Relaxed crystal structures

ScTaC (P-3m1), relaxed in r2SCAN:
{"group": "P-3m1", "cell": {"a": 3.183, "c": 10.514}, "sites": [["Ta", "2d", "1/3", "2/3", 0.1164], ["C", "2c", 0, 0, 0.2293], ["Sc", "2d", "1/3", "2/3", 0.645]]}

Sc4Ni2C5 (Pmm2), relaxed in r2SCAN:
{"group": "Pmm2", "cell": {"a": 3.336, "b": 10.941, "c": 3.556}, "sites": [["Sc", "1a", 0, 0, 0], ["Sc", "1d", 0.5, 0.5, 0.2257], ["Sc", "2g", 0, 0.302, 0.7246], ["Ni", "2h", 0.5, 0.1155, 0.5153], ["C", "1b", 0, 0.5, 0.7316], ["C", "2h", 0.5, 0.1694, 0.0144], ["C", "2h", 0.5, 0.2767, 0.2221]]}

Sc5Mo2C7 (Cmmm), relaxed in r2SCAN:
{"group": "Cmmm", "cell": {"a": 7.878, "b": 13.835, "c": 3.228}, "sites": [["Sc", "2a", 0, 0, 0], ["Sc", "8q", 0.2101, 0.3723, 0.5], ["Mo", "4i", 0, 0.2126, 0], ["C", "2b", 0.5, 0, 0], ["C", "4e", 0.25, 0.25, 0], ["C", "4g", 0.3296, 0, 0], ["C", "4j", 0, 0.1171, 0.5]]}

Sc5Tc2C7 (Cmmm), relaxed in r2SCAN:
{"group": "Cmmm", "cell": {"a": 7.754, "b": 13.646, "c": 3.225}, "sites": [["Sc", "2a", 0, 0, 0], ["Sc", "8q", 0.212, 0.3714, 0.5], ["Tc", "4i", 0, 0.2144, 0], ["C", "2b", 0.5, 0, 0], ["C", "4e", 0.25, 0.25, 0], ["C", "4g", 0.3267, 0, 0], ["C", "4j", 0, 0.1187, 0.5]]}

Sc5W2C7 (Cmmm), relaxed in r2SCAN:
{"group": "Cmmm", "cell": {"a": 7.889, "b": 13.83, "c": 3.22}, "sites": [["Sc", "2a", 0, 0, 0], ["Sc", "8q", 0.2087, 0.3723, 0.5], ["W", "4i", 0, 0.2133, 0], ["C", "2b", 0.5, 0, 0], ["C", "4e", 0.25, 0.25, 0], ["C", "4g", 0.3297, 0, 0], ["C", "4j", 0, 0.1178, 0.5]]}

Sc5Mo2C7 (Immm), relaxed in r2SCAN:
{"group": "Immm", "cell": {"a": 3.179, "b": 22.734, "c": 4.495}, "sites": [["Sc", "2a", 0, 0, 0], ["Mo", "4g", 0, 0.1433, 0], ["Sc", "4g", 0, 0.285, 0], ["Sc", "4g", 0, 0.4273, 0], ["C", "2c", 0.5, 0.5, 0], ["C", "4h", 0, 0.1441, 0.5], ["C", "4h", 0, 0.291, 0.5], ["C", "4h", 0, 0.4218, 0.5]]}

Sc5Mo2C7 (Imm2), relaxed in r2SCAN:
{"group": "Imm2", "cell": {"a": 3.16, "b": 22.7, "c": 4.618}, "sites": [["Sc", "2a", 0, 0, 0], ["Mo", "4d", 0, 0.1429, 0.9647], ["Sc", "4d", 0, 0.284, 0.0027], ["Sc", "4d", 0, 0.4282, -0.0004], ["C", "2a", 0, 0, 0.5028], ["C", "4d", 0, 0.1443, 0.5428], ["C", "4d", 0, 0.2905, 0.5037], ["C", "4d", 0, 0.4222, 0.5021]]}

Sc5Nb2C7 (Cmmm), relaxed in PBEsol:
{"group": "Cmmm", "cell": {"a": 8.121, "b": 13.705, "c": 3.253}, "sites": [["Sc", "2a", 0, 0, 0], ["Sc", "8q", 0.2161, 0.3729, 0.5], ["Nb", "4i", 0, 0.2139, 0], ["C", "2b", 0.5, 0, 0], ["C", "4e", 0.25, 0.25, 0], ["C", "4g", 0.3334, 0, 0], ["C", "4j", 0, 0.1158, 0.5]]}
